Relaxed structures from a DFT study of CH3CH2CH adsorbed on Ru/Si-terminated CsCl-type RuSi(110)

They can include metastable forms and reference structures, such as a clean host or a free molecule. Learned potentials proposed many of the starting structures, and made any amorphous part.

A slab (C3H6Ru32Si32), relaxed in rev-vdW-DF2 with the first 32 atoms held:
73
Lattice="10.1525 0 0 -3.3842 9.5719 0 0 0 25" pbc="T T F"
Ru 0.846 1.196 6
Si 3.384 1.196 6
Ru 5.922 1.196 6
Si 8.46 1.196 6
Si 0 3.59 6
Ru 2.538 3.59 6
Si 5.076 3.59 6
Ru 7.614 3.59 6
Ru -0.846 5.982 6
Si 1.692 5.982 6
Ru 4.23 5.982 6
Si 6.768 5.982 6
Si -1.692 8.375 6
Ru 0.846 8.375 6
Si 3.384 8.375 6
Ru 5.922 8.375 6
Si 0 0 8.072
Ru 2.538 0 8.072
Si 5.076 0 8.072
Ru 7.614 0 8.072
Ru -0.846 2.393 8.072
Si 1.692 2.393 8.072
Ru 4.23 2.393 8.072
Si 6.768 2.393 8.072
Si -1.692 4.786 8.072
Ru 0.846 4.786 8.072
Si 3.384 4.786 8.072
Ru 5.922 4.786 8.072
Ru -2.538 7.179 8.072
Si 0 7.179 8.072
Ru 2.538 7.179 8.072
Si 5.076 7.179 8.072
Ru 0.824 1.212 10.084
Ru 5.924 1.194 10.085
Ru 2.538 3.586 10.085
Ru 7.621 3.604 10.087
Ru 4.247 5.977 10.085
Ru 0.85 8.361 10.138
Ru 5.91 8.391 10.077
Si 3.383 1.204 10.162
Si 8.457 1.201 10.181
Si 0.006 3.586 10.193
Si 5.083 3.584 10.182
Ru -0.812 5.995 10.159
Si 1.716 5.987 10.185
Si 6.764 5.985 10.169
Si -1.722 8.398 10.171
Si 3.393 8.385 10.153
Ru 2.506 0.068 12.107
Ru 4.237 2.358 12.121
Ru 9.274 2.405 12.129
Ru 5.947 4.779 12.132
Ru 7.536 7.188 12.112
Ru 4.204 9.552 12.12
Si 10.142 0.01 12.245
Si 6.748 2.374 12.243
Ru 0.988 4.735 12.156
Si 3.48 4.724 12.222
Si -1.671 4.795 12.213
Ru 2.605 7.1 12.169
Si 1.679 2.408 12.316
Si 5.039 7.157 12.339
Si -0.206 7.332 12.321
Si 1.674 9.519 12.262
C 1.007 6.646 13.564
H 0.884 5.498 13.839
H 1.047 8.308 14.93
C 1.098 7.206 14.987
H 3.26 7.16 15.251
H 0.201 6.883 15.55
C 2.355 6.768 15.738
H 2.437 5.669 15.766
H 2.332 7.133 16.775

A slab (C3H6Ru32Si32), relaxed in rev-vdW-DF2 with the first 32 atoms held:
73
Lattice="10.1525 0 0 -3.3842 9.5719 0 0 0 25" pbc="T T F"
Ru 0.846 1.196 6
Si 3.384 1.196 6
Ru 5.922 1.196 6
Si 8.46 1.196 6
Si 0 3.59 6
Ru 2.538 3.59 6
Si 5.076 3.59 6
Ru 7.614 3.59 6
Ru -0.846 5.982 6
Si 1.692 5.982 6
Ru 4.23 5.982 6
Si 6.768 5.982 6
Si -1.692 8.375 6
Ru 0.846 8.375 6
Si 3.384 8.375 6
Ru 5.922 8.375 6
Si 0 0 8.072
Ru 2.538 0 8.072
Si 5.076 0 8.072
Ru 7.614 0 8.072
Ru -0.846 2.393 8.072
Si 1.692 2.393 8.072
Ru 4.23 2.393 8.072
Si 6.768 2.393 8.072
Si -1.692 4.786 8.072
Ru 0.846 4.786 8.072
Si 3.384 4.786 8.072
Ru 5.922 4.786 8.072
Ru -2.538 7.179 8.072
Si 0 7.179 8.072
Ru 2.538 7.179 8.072
Si 5.076 7.179 8.072
Ru 5.944 1.181 10.083
Ru 2.522 3.589 10.138
Ru 7.611 3.587 10.084
Ru -0.857 5.995 10.086
Ru 4.227 5.982 10.085
Ru 0.864 8.369 10.077
Ru 5.934 8.386 10.087
Ru 0.847 1.232 10.16
Si 3.415 1.176 10.171
Si 8.454 1.201 10.192
Si -0.003 3.614 10.184
Si 5.085 3.591 10.161
Si 1.697 5.993 10.153
Si 6.761 5.987 10.182
Si -1.688 8.372 10.17
Si 3.389 8.373 10.181
Ru 4.305 2.386 12.106
Ru 5.889 4.782 12.121
Ru 2.527 7.148 12.12
Ru 7.599 7.2 12.133
Ru -0.81 9.501 12.113
Ru 4.252 9.547 12.128
Si 0 0.021 12.21
Ru 9.211 2.511 12.155
Ru 0.75 4.829 12.171
Si 8.371 4.856 12.223
Si 5.065 7.153 12.243
Si 1.706 9.566 12.245
Si 1.907 2.25 12.313
Si 6.786 2.386 12.316
Si 3.342 4.753 12.262
Si -0.008 7.14 12.351
C 0.849 3.167 13.551
H -0.186 2.659 13.834
H 2.379 3.837 14.905
C 1.348 3.45 14.97
H 0.732 4.255 15.41
H 1.966 1.42 15.465
H 0.291 1.797 15.935
C 1.311 2.209 15.866
H 1.646 2.454 16.884

A slab (C3H6Ru32Si32), relaxed in rev-vdW-DF2 with the first 32 atoms held:
73
Lattice="10.1525 0 0 -3.3842 9.5719 0 0 0 25" pbc="T T F"
Ru 0.846 1.196 6
Si 3.384 1.196 6
Ru 5.922 1.196 6
Si 8.46 1.196 6
Si 0 3.59 6
Ru 2.538 3.59 6
Si 5.076 3.59 6
Ru 7.614 3.59 6
Ru -0.846 5.982 6
Si 1.692 5.982 6
Ru 4.23 5.982 6
Si 6.768 5.982 6
Si -1.692 8.375 6
Ru 0.846 8.375 6
Si 3.384 8.375 6
Ru 5.922 8.375 6
Si 0 0 8.072
Ru 2.538 0 8.072
Si 5.076 0 8.072
Ru 7.614 0 8.072
Ru -0.846 2.393 8.072
Si 1.692 2.393 8.072
Ru 4.23 2.393 8.072
Si 6.768 2.393 8.072
Si -1.692 4.786 8.072
Ru 0.846 4.786 8.072
Si 3.384 4.786 8.072
Ru 5.922 4.786 8.072
Ru -2.538 7.179 8.072
Si 0 7.179 8.072
Ru 2.538 7.179 8.072
Si 5.076 7.179 8.072
Ru 0.851 1.202 10.09
Ru 5.93 1.212 10.091
Ru 2.549 3.596 10.088
Ru 7.629 3.593 10.089
Ru -0.827 5.975 10.081
Ru 4.228 6.009 10.132
Ru 0.847 8.386 10.076
Ru 5.907 8.385 10.118
Si 3.382 1.199 10.182
Si 8.455 1.205 10.177
Si 0 3.579 10.177
Si 5.076 3.591 10.176
Si 1.681 5.972 10.184
Si 6.774 5.973 10.177
Si -1.688 8.375 10.162
Si 3.377 8.378 10.201
Ru 4.225 2.402 12.13
Ru 9.305 2.363 12.129
Ru 0.846 4.732 12.126
Ru 5.931 4.746 12.126
Ru -2.489 7.169 12.101
Ru 2.43 7.203 12.127
Ru -0.856 9.558 12.124
Si 5.034 0.036 12.213
Si -1.689 4.779 12.245
Si 3.378 4.8 12.225
Ru 4.162 9.534 12.179
Si 6.764 9.561 12.208
Si 6.772 2.331 12.298
Si 1.703 2.373 12.263
Si -0.012 7.146 12.284
Si 5.225 7.097 12.433
C 4.632 8.172 13.862
H 2.642 7.237 14.182
H 5.455 8.579 14.47
C 3.504 7.69 14.758
H 4.339 5.741 15.262
H 3.045 8.552 15.276
C 3.956 6.638 15.772
H 3.13 6.34 16.433
H 4.77 7.041 16.394

A slab (C3H6Ru32Si32), relaxed in rev-vdW-DF2 with the first 32 atoms held:
73
Lattice="10.1525 0 0 -3.3842 9.5719 0 0 0 25" pbc="T T F"
Ru 0.846 1.196 6
Si 3.384 1.196 6
Ru 5.922 1.196 6
Si 8.46 1.196 6
Si 0 3.59 6
Ru 2.538 3.59 6
Si 5.076 3.59 6
Ru 7.614 3.59 6
Ru -0.846 5.982 6
Si 1.692 5.982 6
Ru 4.23 5.982 6
Si 6.768 5.982 6
Si -1.692 8.375 6
Ru 0.846 8.375 6
Si 3.384 8.375 6
Ru 5.922 8.375 6
Si 0 0 8.072
Ru 2.538 0 8.072
Si 5.076 0 8.072
Ru 7.614 0 8.072
Ru -0.846 2.393 8.072
Si 1.692 2.393 8.072
Ru 4.23 2.393 8.072
Si 6.768 2.393 8.072
Si -1.692 4.786 8.072
Ru 0.846 4.786 8.072
Si 3.384 4.786 8.072
Ru 5.922 4.786 8.072
Ru -2.538 7.179 8.072
Si 0 7.179 8.072
Ru 2.538 7.179 8.072
Si 5.076 7.179 8.072
Ru 0.863 1.189 10.075
Ru 5.931 1.201 10.082
Ru 2.554 3.581 10.081
Ru 4.25 5.964 10.108
Ru 0.845 8.363 10.077
Ru 5.918 8.381 10.08
Si 3.387 1.192 10.166
Si 8.463 1.185 10.156
Si 0.034 3.566 10.171
Si 5.076 3.59 10.185
Ru 7.586 3.629 10.172
Ru -0.884 5.977 10.175
Si 1.696 5.981 10.161
Si 6.766 5.997 10.172
Si -1.699 8.382 10.174
Si 3.378 8.381 10.178
Ru 7.605 0.021 12.125
Ru 9.329 2.313 12.105
Ru 4.248 2.381 12.113
Ru 0.914 4.777 12.114
Ru 2.517 7.176 12.117
Ru -0.825 9.553 12.111
Si 6.769 2.38 12.216
Si 0.014 7.188 12.216
Si 4.979 7.251 12.218
Ru 7.454 7.28 12.164
Si 0.003 0.012 12.337
Si 1.698 2.375 12.252
Si -1.461 4.596 12.321
Si 3.358 4.79 12.286
Ru 5.809 4.872 12.257
Si 1.694 9.57 12.258
C 7.529 5.46 13.475
H -2.265 6.511 13.847
H 5.599 4.57 14.102
C 6.662 4.88 14.546
H 7.038 3.902 14.891
H 5.902 6.768 15.308
C 6.314 5.824 15.694
H 7.22 6.052 16.274
H 5.574 5.371 16.367

A slab (C3H6Ru32Si32), relaxed in rev-vdW-DF2 with the first 32 atoms held:
73
Lattice="10.1525 0 0 -3.3842 9.5719 0 0 0 25" pbc="T T F"
Ru 0.846 1.196 6
Si 3.384 1.196 6
Ru 5.922 1.196 6
Si 8.46 1.196 6
Si 0 3.59 6
Ru 2.538 3.59 6
Si 5.076 3.59 6
Ru 7.614 3.59 6
Ru -0.846 5.982 6
Si 1.692 5.982 6
Ru 4.23 5.982 6
Si 6.768 5.982 6
Si -1.692 8.375 6
Ru 0.846 8.375 6
Si 3.384 8.375 6
Ru 5.922 8.375 6
Si 0 0 8.072
Ru 2.538 0 8.072
Si 5.076 0 8.072
Ru 7.614 0 8.072
Ru -0.846 2.393 8.072
Si 1.692 2.393 8.072
Ru 4.23 2.393 8.072
Si 6.768 2.393 8.072
Si -1.692 4.786 8.072
Ru 0.846 4.786 8.072
Si 3.384 4.786 8.072
Ru 5.922 4.786 8.072
Ru -2.538 7.179 8.072
Si 0 7.179 8.072
Ru 2.538 7.179 8.072
Si 5.076 7.179 8.072
Ru 0.863 1.191 10.079
Ru 5.932 1.205 10.087
Ru 2.558 3.573 10.084
Ru -0.861 5.978 10.139
Ru 4.228 5.979 10.082
Ru 0.841 8.376 10.084
Ru 5.915 8.388 10.088
Si 3.388 1.192 10.182
Si 8.464 1.195 10.171
Si 0.026 3.569 10.173
Si 5.068 3.589 10.186
Ru 7.615 3.624 10.156
Si 1.701 5.982 10.16
Si 6.767 6.007 10.183
Si -1.689 8.386 10.156
Si 3.378 8.379 10.18
Ru 7.599 0.02 12.132
Ru -0.814 2.327 12.117
Ru 4.252 2.367 12.128
Ru 0.923 4.777 12.109
Ru 5.829 4.9 12.149
Ru 2.504 7.178 12.118
Ru -0.859 9.538 12.121
Si 1.704 2.384 12.241
Si 6.772 2.418 12.208
Si -0.041 7.149 12.237
Si 4.987 7.247 12.225
Ru 7.517 7.202 12.178
Si 1.68 9.547 12.245
Si 3.405 4.784 12.315
Si 6.758 9.524 12.349
Si -1.469 4.655 12.362
C 7.585 5.55 13.586
H 6.551 4.976 13.798
H -0.787 7.401 14.996
H -0.087 5.764 15.066
C 7.881 5.805 15.073
C -0.913 6.396 15.426
H 7.079 6.46 15.461
H 7.767 4.84 15.605
H -0.821 6.481 16.519
